Relaxed structures from a DFT study of Ag on Sn's site in Zn2SnO4 (P4122)

They can include metastable forms and reference structures, such as a clean host or a free molecule. Learned potentials proposed many of the starting structures, and made any amorphous part.

A periodic cell (AgO64Sn15Zn32, charge -1, net moment 2 μB), relaxed in DD-RSH-CAM:
112
Lattice="6.133 6.133 -8.6148 6.133 -6.133 -8.6148 -6.133 6.133 -8.6148" pbc="T T T"
Zn 4.74 6.137 -23.698
O 4.54 3.2 -21.642
O 4.554 6.042 -21.589
Zn 6.132 4.736 -21.54
O 7.726 3.199 -21.437
O 2.936 4.544 -19.489
O 2.887 1.57 -19.363
O 6.225 1.58 -19.353
Sn 7.58 3.07 -19.386
O 6.227 4.561 -19.442
O 9.058 1.595 -19.282
O 2.934 7.724 -19.284
Zn 4.589 4.569 -18.295
O 7.709 0.101 -17.285
O 7.739 2.943 -17.341
O 1.486 2.978 -17.347
O 1.575 6.229 -17.28
O 1.592 9.057 -17.336
O 4.622 0.026 -17.154
O 10.689 0.1 -17.18
Zn 0.044 1.414 -17.224
Ag 3.066 1.449 -17.232
Zn 6.087 1.415 -17.241
Sn 9.2 1.456 -17.231
O 4.556 6.23 -17.184
Sn 3.065 7.581 -17.234
O 4.646 2.978 -17.118
Zn 1.543 4.569 -16.17
Zn 7.666 4.581 -16.151
O 9.339 1.593 -15.181
O 3.199 7.724 -15.183
Zn 4.704 0.018 -15.097
O -0.092 1.58 -15.112
O 3.245 1.57 -15.101
O 6.058 1.579 -15.113
Sn -1.449 3.068 -15.081
Sn 4.677 3.054 -15.096
Zn -1.399 6.133 -15.075
Zn 4.735 6.126 -15.08
O -0.095 7.715 -15.128
Sn -1.456 9.205 -15.075
O 3.193 -1.608 -14.967
O 9.329 -1.591 -14.975
O 3.196 4.544 -14.975
O -0.096 4.56 -15.023
O 6.042 4.56 -15.013
O -0.094 10.685 -15.025
Zn 1.573 1.544 -14.022
Zn 7.679 1.546 -14.005
Zn 1.547 7.679 -14.001
O 4.531 -2.939 -13.029
O 4.556 -0.1 -12.96
O -1.594 3.199 -13.029
O 4.545 3.212 -13.025
O -1.579 6.039 -12.977
O 4.545 6.047 -12.975
Sn 3.067 -1.451 -12.921
Sn 9.199 -1.454 -12.92
Zn 6.136 -1.395 -12.928
O 1.578 -0.094 -12.874
O 7.72 -0.087 -12.874
Zn 0 4.736 -12.925
Sn 3.065 4.679 -12.929
Zn 6.128 4.738 -12.922
O 1.579 6.043 -12.876
O 7.719 -2.92 -12.825
O 1.591 3.2 -12.822
O 7.734 3.194 -12.82
Zn -1.547 1.547 -11.851
Zn 4.586 1.552 -11.864
Zn -1.574 7.677 -11.828
Zn 4.585 7.679 -11.844
O 2.933 -1.593 -10.873
O -3.195 4.524 -10.884
O 2.936 4.543 -10.874
Sn 7.588 -3.079 -10.754
O 6.224 -1.573 -10.837
Zn 1.398 0.001 -10.775
Zn 7.53 -0.007 -10.77
Sn 1.455 3.072 -10.775
Sn 7.584 3.065 -10.771
O 0.092 4.552 -10.825
O 6.228 4.55 -10.83
Zn 1.392 6.136 -10.767
O 6.207 -4.554 -10.737
O 0.094 1.583 -10.723
O 2.931 1.597 -10.666
O 6.223 1.579 -10.727
Zn 4.599 -1.55 -9.7
Zn -1.556 4.589 -9.696
Zn 4.6 4.602 -9.697
O 1.578 0.095 -8.666
O 1.593 2.938 -8.722
O -4.623 6.159 -8.696
O 4.554 0.095 -8.569
Zn -0.002 1.4 -8.615
Zn 6.135 1.4 -8.62
Sn 3.066 1.454 -8.618
O 4.527 -3.189 -8.51
O -1.593 2.924 -8.512
O 4.539 2.938 -8.513
Zn -4.579 4.589 -7.539
Zn 1.533 4.603 -7.539
O 3.201 1.596 -6.569
O -0.091 1.579 -6.509
Sn -1.452 3.068 -6.462
O 3.199 -1.594 -6.362
O -0.095 4.551 -6.406
Zn 1.545 1.552 -5.372
Sn 3.065 -1.451 -4.315
O 1.576 -0.1 -4.275
Zn 1.429 0.018 -2.139

A periodic cell (AgO64Sn15Zn32, charge -2, net moment 1 μB), relaxed in DD-RSH-CAM:
112
Lattice="6.133 6.133 -8.6148 6.133 -6.133 -8.6148 -6.133 6.133 -8.6148" pbc="T T T"
Zn 4.754 6.142 -23.705
O 4.549 3.223 -21.666
O 4.557 6.05 -21.595
Zn 6.127 4.731 -21.538
O 7.717 3.194 -21.428
O 2.941 4.548 -19.5
O 6.208 1.582 -19.36
Sn 7.569 3.065 -19.377
O 6.218 4.557 -19.43
O 9.047 1.592 -19.281
O 2.94 7.724 -19.281
Zn 4.577 4.543 -18.276
O 1.486 2.974 -17.373
O 7.713 0.103 -17.285
O 7.737 2.943 -17.338
O 1.577 6.224 -17.283
O 1.593 9.048 -17.342
O 10.686 0.104 -17.18
Zn 0.076 1.398 -17.234
Ag 3.066 1.411 -17.232
Zn 6.056 1.397 -17.231
Sn 9.199 1.461 -17.232
O 4.554 6.224 -17.182
Sn 3.066 7.577 -17.232
O 4.646 -0.008 -17.123
O 4.645 2.973 -17.092
Zn 1.554 4.543 -16.188
Zn 7.654 4.573 -16.142
O 9.351 1.592 -15.183
O 3.192 7.724 -15.184
Zn 4.672 0.04 -15.088
O -0.076 1.582 -15.105
O 6.081 1.583 -15.103
Sn 4.667 3.035 -15.068
Sn -1.438 3.065 -15.087
Zn -1.39 6.13 -15.086
Zn 4.734 6.121 -15.077
O -0.093 7.718 -15.135
Sn -1.454 9.21 -15.089
O 3.175 -1.614 -14.955
O 9.332 -1.581 -14.987
O 3.191 4.548 -14.965
O -0.086 4.557 -15.035
O 6.03 4.555 -15.014
O -0.092 10.687 -15.03
O 3.314 1.576 -14.842
Zn 1.589 1.548 -13.99
Zn 7.69 1.551 -14.007
Zn 1.547 7.682 -14
O 4.514 -2.948 -13.028
O -1.585 3.194 -13.037
O 4.579 3.261 -12.976
O -1.566 6.027 -13.004
O 4.535 6.063 -12.978
O 7.686 -2.871 -12.873
Sn 3.064 -1.455 -12.91
Zn 6.142 -1.393 -12.93
Sn 9.198 -1.445 -12.93
O 4.568 -0.128 -12.908
O 7.73 -0.07 -12.872
Zn 0.005 4.731 -12.927
Sn 3.067 4.687 -12.92
Zn 6.123 4.74 -12.92
O 1.575 6.05 -12.87
O 1.565 -0.107 -12.846
O 1.582 3.223 -12.8
O 7.75 3.186 -12.821
Zn -1.547 1.549 -11.85
Zn 4.586 1.562 -11.881
Zn -1.59 7.681 -11.86
Zn 4.575 7.684 -11.843
O -3.315 7.71 -11.007
O 2.926 -1.601 -10.861
O -3.177 4.519 -10.896
O 2.933 4.552 -10.863
Sn 7.597 -3.098 -10.781
O 6.234 -1.578 -10.838
Zn 1.389 -0.004 -10.764
Zn 7.531 -0.012 -10.773
Sn 1.453 3.078 -10.761
Sn 7.592 3.072 -10.776
O 0.09 4.554 -10.821
O 6.238 4.553 -10.837
Zn 1.378 6.141 -10.76
O 6.183 -4.55 -10.747
O 0.092 1.585 -10.715
O 2.929 1.602 -10.662
O 6.228 1.583 -10.729
Zn 4.611 -1.56 -9.708
Zn -1.552 4.604 -9.675
Zn 4.617 4.616 -9.704
O 1.577 0.096 -8.659
O 1.592 2.94 -8.712
O -4.646 6.127 -8.727
O 4.555 0.095 -8.576
Zn -0.007 1.4 -8.606
Zn 6.138 1.4 -8.629
Sn 3.067 1.456 -8.617
O 4.528 -3.189 -8.512
O -1.593 2.915 -8.508
O 4.541 2.94 -8.524
Zn -4.582 4.604 -7.561
Zn 1.516 4.616 -7.531
O 3.203 1.602 -6.572
O -0.097 1.583 -6.506
Sn -1.461 3.073 -6.458
O 3.205 -1.601 -6.375
O -0.105 4.553 -6.399
Zn 1.545 1.562 -5.354
Sn 3.069 -1.455 -4.326
O 1.564 -0.128 -4.327
Zn 1.46 0.041 -2.148

A periodic cell (AgO64Sn15Zn32, charge -3), relaxed in DD-RSH-CAM:
112
Lattice="6.133 6.133 -8.6148 6.133 -6.133 -8.6148 -6.133 6.133 -8.6148" pbc="T T T"
Zn 4.747 6.14 -23.712
O 4.533 3.217 -21.654
O 4.546 6.048 -21.59
Zn 6.125 4.742 -21.538
O 7.72 3.201 -21.432
O 2.943 4.56 -19.491
O 6.233 4.575 -19.456
O 6.221 1.588 -19.384
Sn 7.573 3.074 -19.382
O 9.049 1.603 -19.288
O 2.944 7.722 -19.281
Zn 4.595 4.558 -18.283
O 7.761 2.96 -17.351
O 1.332 3.062 -17.369
O 7.737 0.117 -17.299
Zn 6.023 1.408 -17.261
O 1.572 6.234 -17.281
O 1.586 9.022 -17.343
O 10.663 0.117 -17.166
Ag 3.068 1.275 -17.235
Zn 0.111 1.408 -17.202
Sn 9.2 1.476 -17.232
O 4.559 6.234 -17.184
Sn 3.065 7.571 -17.233
O 4.8 3.063 -17.096
Zn 1.535 4.557 -16.182
Zn 1.521 10.711 -16.17
Zn 7.64 4.569 -16.144
O 9.348 1.602 -15.176
O 3.189 7.722 -15.184
Zn 4.689 0.035 -15.12
O -0.089 1.588 -15.081
O 6.083 1.592 -15.093
Sn 4.665 3.042 -15.113
Sn -1.442 3.073 -15.083
Zn -1.408 6.139 -15.075
Zn 4.739 6.118 -15.079
O -0.104 7.724 -15.124
Sn -1.473 9.21 -15.076
O 9.315 -1.584 -14.979
O -0.102 4.575 -15.008
O 3.187 4.56 -14.974
O 6.042 4.566 -14.986
O -0.109 10.675 -14.996
O 3.32 1.579 -14.886
Zn 1.605 1.553 -14.018
Zn 7.687 1.556 -14.004
Zn 1.546 7.685 -13.995
O 4.5 -2.951 -13.036
O -1.588 3.201 -13.033
O 4.571 3.256 -13.011
O -1.575 6.035 -12.988
O 4.529 6.067 -12.983
Sn 3.067 -1.45 -12.923
Zn 6.144 -1.395 -12.923
Sn 9.188 -1.448 -12.921
O 1.575 -0.098 -12.863
O 4.564 -0.126 -12.928
O 7.735 -0.065 -12.867
Zn 0.007 4.741 -12.926
Sn 3.076 4.683 -12.928
Zn 6.121 4.736 -12.927
O 1.586 6.048 -12.875
O 7.694 -2.877 -12.839
O 1.598 3.217 -12.812
O 7.764 3.183 -12.813
Zn -1.545 1.552 -11.855
Zn 4.598 1.568 -11.912
Zn -1.606 7.687 -11.833
O -3.322 7.712 -10.967
O 2.934 -1.591 -10.872
O 6.223 -1.567 -10.864
O -3.168 4.503 -10.886
O 0.107 4.542 -10.854
O 2.95 4.55 -10.87
O 6.211 4.518 -10.884
O 6.182 -4.542 -10.758
Zn 1.407 0.004 -10.775
Zn 7.526 -0.014 -10.771
Sn 1.473 3.078 -10.776
Sn 7.59 3.07 -10.773
Zn 1.385 6.14 -10.752
Sn 7.599 -3.09 -10.736
O 0.104 1.591 -10.725
O 2.943 1.601 -10.667
O 6.224 1.579 -10.735
Zn 4.625 -1.563 -9.706
Zn -1.524 4.577 -9.68
Zn 4.646 4.643 -9.689
O -4.87 5.983 -8.769
O 1.581 0.102 -8.662
O 1.594 2.944 -8.725
O 4.551 0.102 -8.573
Zn -0.002 1.405 -8.609
Zn 6.134 1.406 -8.626
Sn 3.066 1.463 -8.618
O 4.503 -3.171 -8.499
O -1.587 2.889 -8.506
O 4.538 2.944 -8.511
O -1.26 5.981 -8.467
Zn 1.486 4.643 -7.547
O 3.188 1.601 -6.568
O -0.094 1.579 -6.5
Sn -1.458 3.072 -6.461
O 3.198 -1.591 -6.364
O -0.078 4.519 -6.351
O -2.966 4.504 -6.35
Zn 1.533 1.568 -5.324
Sn 3.065 -1.451 -4.312
O 1.567 -0.126 -4.308
Zn -1.556 1.555 -3.231
Zn 1.441 0.034 -2.117
